Relaxed structures: P-4m2 AlInAs2(100) [zincblende (110)] on Pm-3m Sr3BiN(110)

3 cells of AlInAs2(100) on 2 of Sr3BiN(110), with [011] along [1-10]; the film is strained by +2.7% and +2.0% in the plane and −1.4% along its normal. The learned potential PET-MAD placed the film on the substrate, for up to three pairs of terminations. DFT then relaxed up to 6 Å on each side of the interface, with the rest of the substrate held and the rest of the film rigid, and the same atoms of each slab alone.

The interface (18 Al, 36 As, 12 Bi, 18 In, 12 N and 36 Sr atoms), relaxed in r2SCAN+rVV10:
132
Lattice="0 7.3668 0 -10.4183 0 0 0 0 60.48" pbc="T T F"
Sr -7.814 2.093 7.347
Sr -2.604 2.093 7.347
N -7.817 0.215 8.739
N -2.608 0.215 8.739
Sr -10.416 7.148 8.67
Sr -5.206 7.148 8.67
Bi -5.208 3.574 8.878
Bi 0.001 3.574 8.878
Sr -7.811 5.397 10.406
Sr -2.602 5.397 10.406
Sr -7.813 1.712 10.755
Sr -2.604 1.712 10.755
Bi -5.209 0 12.433
Bi 0 0 12.433
N -7.814 3.683 12.433
Sr -5.209 3.683 12.433
N -2.605 3.683 12.433
Sr 0 3.683 12.433
Sr -7.814 1.842 14.274
Sr -2.605 1.842 14.274
Sr -7.814 5.525 14.274
Sr -2.605 5.525 14.274
N -7.814 0 16.116
Sr -5.209 0 16.116
N -2.605 0 16.116
Sr 0 0 16.116
Bi -5.209 3.683 16.116
Bi 0 3.683 16.116
Sr -7.814 1.842 17.958
Sr -2.605 1.842 17.958
Sr -7.814 5.525 17.958
Sr -2.605 5.525 17.958
Bi -5.209 0 19.799
Bi 0 0 19.799
N -7.814 3.683 19.799
Sr -5.209 3.683 19.799
N -2.605 3.683 19.799
Sr 0 3.683 19.799
Sr -7.814 1.842 21.641
Sr -2.605 1.842 21.641
Sr -7.814 5.525 21.641
Sr -2.605 5.525 21.641
Sr -5.197 0.065 23.418
Bi -5.172 3.607 23.394
N -2.617 0.02 23.46
Sr -0.028 0.032 23.532
Bi 0.001 3.68 23.479
N -7.814 7.359 23.541
Sr -7.609 5.221 25.005
Sr -2.73 5.469 25.26
Sr -2.724 1.832 25.477
Sr -7.835 1.687 25.553
N -2.617 3.828 27.03
N -7.807 3.861 27.006
Bi -5.178 7.159 27.079
Sr -0.026 3.546 27.181
Bi -0.422 0.198 27.333
Sr -5.279 3.416 27.553
Sr -8.139 5.98 28.195
Sr -2.542 5.238 28.914
In -0.998 1.611 30.119
In -4.862 7.348 30.169
As -3.645 2.272 30.304
As -0.063 4.198 30.392
As -7.303 6.863 30.792
In -7.994 4.334 31.071
As -3.545 5.539 32.193
As -0.121 0.428 32.397
Al -1.008 5.428 32.41
Al -4.31 3.137 32.477
As -6.84 2.78 32.683
Al -8.062 0.577 32.752
In -4.398 6.753 34.421
In -1.018 1.804 34.483
As -3.647 1.951 34.545
As -0.22 4.354 34.516
In -7.98 4.315 34.583
As -7.078 6.795 34.655
As -0.046 0.495 36.577
Al -7.953 0.623 36.577
As -6.992 2.951 36.577
Al -4.48 3.078 36.577
As -3.519 5.407 36.577
Al -1.007 5.534 36.577
As -3.669 1.925 38.618
In -1.012 1.853 38.619
In -7.957 4.309 38.619
As -0.197 4.381 38.618
As -7.142 6.837 38.618
In -4.484 6.764 38.619
As -0.046 0.495 40.661
Al -7.953 0.623 40.661
As -6.992 2.951 40.661
Al -4.48 3.078 40.661
As -3.519 5.407 40.661
Al -1.007 5.534 40.661
As -3.669 1.925 42.702
In -1.012 1.853 42.703
In -7.957 4.309 42.703
As -0.197 4.381 42.702
As -7.142 6.837 42.702
In -4.484 6.764 42.703
As -0.046 0.495 44.745
Al -7.953 0.623 44.745
As -6.992 2.951 44.745
Al -4.48 3.078 44.745
As -3.519 5.407 44.745
Al -1.007 5.534 44.745
As -3.669 1.925 46.786
In -1.012 1.853 46.787
In -7.957 4.309 46.787
As -0.197 4.381 46.786
As -7.142 6.837 46.786
In -4.484 6.764 46.787
Al -7.962 0.632 48.806
Al -4.489 3.088 48.806
Al -1.017 5.544 48.806
As -0.061 0.509 48.85
As -7.007 2.965 48.85
As -3.534 5.42 48.85
As -3.65 1.907 50.828
As -0.177 4.362 50.828
As -7.122 6.818 50.828
In -0.992 1.834 50.975
In -7.938 4.29 50.975
In -4.465 6.745 50.975
Al -8.178 0.937 52.447
Al -4.705 3.393 52.447
Al -1.232 5.848 52.447
As -0.114 0.586 53.155
As -7.059 3.042 53.155
As -3.587 5.497 53.155

The strained slab of P-4m2 AlInAs2(100) [zincblende (110)] alone (18 Al, 36 As and 18 In atoms), relaxed in r2SCAN+rVV10:
72
Lattice="0 7.3668 0 -10.4183 0 0 0 0 36" pbc="T T F"
As -3.776 2.129 6.574
As -0.303 4.585 6.574
As -7.248 7.04 6.574
In -1.259 2.254 7.205
In -8.205 4.709 7.205
In -4.732 7.165 7.205
As -0.047 0.538 8.744
Al -7.949 0.662 8.711
As -6.992 2.994 8.744
Al -4.476 3.118 8.711
As -3.52 5.449 8.744
Al -1.003 5.574 8.711
In -1.012 1.91 10.819
As -3.677 1.998 10.801
In -7.957 4.365 10.818
As -0.205 4.454 10.801
In -4.485 6.821 10.818
As -7.15 6.91 10.801
As -0.047 0.545 12.85
Al -7.953 0.673 12.85
As -6.992 3.001 12.85
Al -4.48 3.128 12.85
As -3.52 5.457 12.85
Al -1.008 5.584 12.85
In -1.012 1.903 14.892
As -3.67 1.976 14.891
In -7.957 4.359 14.892
As -0.197 4.431 14.891
In -4.484 6.814 14.892
As -7.142 6.887 14.891
As -0.047 0.545 16.934
Al -7.953 0.673 16.933
As -6.992 3.001 16.934
Al -4.48 3.128 16.933
As -3.52 5.457 16.934
Al -1.008 5.584 16.933
In -1.012 1.903 18.976
As -3.67 1.976 18.975
In -7.957 4.359 18.976
As -0.197 4.431 18.975
In -4.484 6.814 18.976
As -7.142 6.887 18.975
As -0.047 0.545 21.017
Al -7.953 0.673 21.017
As -6.992 3.001 21.017
Al -4.48 3.128 21.017
As -3.52 5.457 21.017
Al -1.008 5.584 21.017
In -1.012 1.903 23.059
As -3.67 1.976 23.059
In -7.957 4.359 23.059
As -0.197 4.431 23.059
In -4.484 6.814 23.059
As -7.142 6.887 23.059
As -0.062 0.559 25.123
Al -7.963 0.682 25.078
As -7.007 3.015 25.123
Al -4.49 3.138 25.078
As -3.534 5.47 25.123
Al -1.017 5.594 25.078
As -3.65 1.957 27.101
As -0.177 4.412 27.101
As -7.123 6.868 27.101
In -0.992 1.884 27.248
In -7.938 4.34 27.248
In -4.465 6.796 27.248
Al -8.178 0.987 28.72
Al -4.705 3.443 28.72
Al -1.233 5.898 28.72
As -0.114 0.636 29.427
As -7.059 3.092 29.427
As -3.587 5.547 29.427

The interface (18 Al, 36 As, 12 Bi, 18 In, 12 N and 36 Sr atoms), relaxed in r2SCAN+rVV10:
132
Lattice="0 7.3668 0 -10.4183 0 0 0 0 60.48" pbc="T T F"
Sr -7.814 2.093 7.039
Sr -2.604 2.093 7.039
N -7.817 0.215 8.432
N -2.608 0.215 8.432
Sr -10.416 7.148 8.363
Sr -5.206 7.148 8.363
Bi -5.208 3.574 8.57
Bi 0.001 3.574 8.57
Sr -7.811 5.397 10.099
Sr -2.602 5.397 10.099
Sr -7.813 1.712 10.448
Sr -2.604 1.712 10.448
Bi -5.209 0 12.125
Bi 0 0 12.125
N -7.814 3.683 12.125
Sr -5.209 3.683 12.125
N -2.605 3.683 12.125
Sr 0 3.683 12.125
Sr -7.814 1.842 13.967
Sr -2.605 1.842 13.967
Sr -7.814 5.525 13.967
Sr -2.605 5.525 13.967
N -7.814 0 15.809
Sr -5.209 0 15.809
N -2.605 0 15.809
Sr 0 0 15.809
Bi -5.209 3.683 15.809
Bi 0 3.683 15.809
Sr -7.814 1.842 17.65
Sr -2.605 1.842 17.65
Sr -7.814 5.525 17.65
Sr -2.605 5.525 17.65
Bi -5.209 0 19.492
Bi 0 0 19.492
N -7.814 3.683 19.492
Sr -5.209 3.683 19.492
N -2.605 3.683 19.492
Sr 0 3.683 19.492
Sr -7.814 1.842 21.334
Sr -2.605 1.842 21.334
Sr -7.814 5.525 21.334
Sr -2.605 5.525 21.334
Sr -5.213 0.005 23.12
Bi -10.403 3.613 23.113
N -2.647 0.009 23.178
Sr -10.397 0.07 23.184
Bi -5.212 3.644 23.198
N -7.766 7.348 23.205
Sr -2.485 5.34 24.809
Sr -7.901 5.333 24.907
Sr -2.664 1.725 25.233
Sr -7.726 1.704 25.315
Bi -10.369 7.187 26.587
N -2.595 3.867 26.747
N -7.847 3.815 26.868
Sr -0.044 3.259 27.067
Bi -5.2 0.076 27.326
Sr -5.115 3.593 27.309
Sr -2.365 5.752 28.234
Sr -8.012 5.631 28.447
Al -5.457 0.213 30.272
As -1.002 2.975 30.277
As -7.981 0.573 30.411
As -4.521 5.178 30.395
Al -9.078 2.635 30.993
Al -2.251 4.806 31.385
As -4.609 1.405 32.407
In -1.975 1.637 32.464
In -8.806 6.62 32.528
In -5.359 3.937 32.556
As -8.012 4.077 32.638
As -1.062 6.505 32.656
Al -5.349 0.361 34.568
As -7.869 0.525 34.631
Al -8.857 2.842 34.634
As -0.961 2.944 34.567
As -4.422 5.375 34.591
Al -1.907 5.289 34.651
As -4.551 1.525 36.654
In -1.893 1.597 36.655
As -8.024 3.98 36.654
In -5.366 4.053 36.655
As -1.078 6.436 36.654
In -8.838 6.508 36.655
Al -5.362 0.372 38.696
As -7.874 0.499 38.697
Al -8.834 2.827 38.696
As -0.928 2.955 38.697
Al -1.889 5.283 38.696
As -4.401 5.41 38.697
As -4.551 1.525 40.738
In -1.893 1.597 40.739
As -8.024 3.98 40.738
In -5.366 4.053 40.739
As -1.078 6.436 40.738
In -8.838 6.508 40.739
Al -5.362 0.372 42.78
As -7.874 0.499 42.78
Al -8.834 2.827 42.78
As -0.928 2.955 42.78
Al -1.889 5.283 42.78
As -4.401 5.41 42.78
As -4.551 1.525 44.822
In -1.893 1.597 44.822
As -8.024 3.98 44.822
In -5.366 4.053 44.822
As -1.078 6.436 44.822
In -8.838 6.508 44.822
Al -5.362 0.372 46.864
As -7.874 0.499 46.864
Al -8.834 2.827 46.864
As -0.928 2.955 46.864
Al -1.889 5.283 46.864
As -4.401 5.41 46.864
As -4.563 1.494 48.916
In -1.895 1.582 48.883
As -8.035 3.95 48.916
In -5.368 4.038 48.883
As -1.09 6.405 48.916
In -8.841 6.494 48.883
Al -5.36 0.362 51.007
As -7.87 0.497 50.963
Al -8.832 2.818 51.007
As -0.924 2.953 50.963
Al -1.887 5.274 51.007
As -4.397 5.409 50.963
In -2.144 1.238 52.502
In -5.617 3.694 52.502
In -9.09 6.149 52.502
As -4.66 1.361 53.141
As -8.132 3.816 53.141
As -1.187 6.272 53.141

The strained slab of P-4m2 AlInAs2(100) [zincblende (110)] alone (18 Al, 36 As and 18 In atoms), relaxed in r2SCAN+rVV10:
72
Lattice="0 7.3668 0 -10.4183 0 0 0 0 36" pbc="T T F"
As -7.947 0.376 6.553
As -1.001 2.831 6.553
As -4.474 5.287 6.553
Al -5.596 0.016 7.288
Al -9.069 2.472 7.288
Al -2.123 4.928 7.288
In -1.876 1.594 8.738
In -5.349 4.049 8.738
In -8.822 6.505 8.738
As -4.531 1.522 8.892
As -8.004 3.977 8.892
As -1.058 6.433 8.892
Al -5.367 0.341 10.92
As -7.891 0.453 10.867
Al -8.84 2.797 10.92
As -0.946 2.909 10.867
Al -1.894 5.252 10.92
As -4.418 5.364 10.867
As -4.55 1.499 12.94
In -1.892 1.571 12.94
As -8.022 3.954 12.94
In -5.365 4.027 12.94
As -1.077 6.41 12.94
In -8.837 6.482 12.94
Al -5.36 0.346 14.982
As -7.872 0.473 14.982
Al -8.833 2.801 14.982
As -0.927 2.929 14.982
Al -1.888 5.257 14.982
As -4.399 5.384 14.982
As -4.55 1.499 17.023
In -1.892 1.571 17.024
As -8.022 3.954 17.023
In -5.365 4.027 17.024
As -1.077 6.41 17.023
In -8.837 6.482 17.024
Al -5.36 0.346 19.066
As -7.872 0.473 19.066
Al -8.833 2.801 19.066
As -0.927 2.929 19.066
Al -1.888 5.257 19.066
As -4.399 5.384 19.066
As -4.55 1.499 21.107
In -1.892 1.571 21.108
As -8.022 3.954 21.107
In -5.365 4.027 21.108
As -1.077 6.41 21.107
In -8.837 6.482 21.108
Al -5.36 0.346 23.15
As -7.872 0.473 23.15
Al -8.833 2.801 23.15
As -0.927 2.929 23.15
Al -1.888 5.257 23.15
As -4.399 5.384 23.15
As -4.561 1.468 25.202
In -1.894 1.556 25.169
As -8.034 3.924 25.202
In -5.367 4.012 25.169
As -1.089 6.38 25.202
In -8.84 6.468 25.169
As -7.868 0.472 27.249
As -0.923 2.927 27.249
As -4.396 5.383 27.249
Al -5.359 0.336 27.293
Al -8.831 2.792 27.293
Al -1.886 5.248 27.293
In -2.143 1.212 28.788
In -5.616 3.668 28.788
In -9.088 6.123 28.788
As -4.658 1.335 29.426
As -8.131 3.79 29.426
As -1.185 6.246 29.426
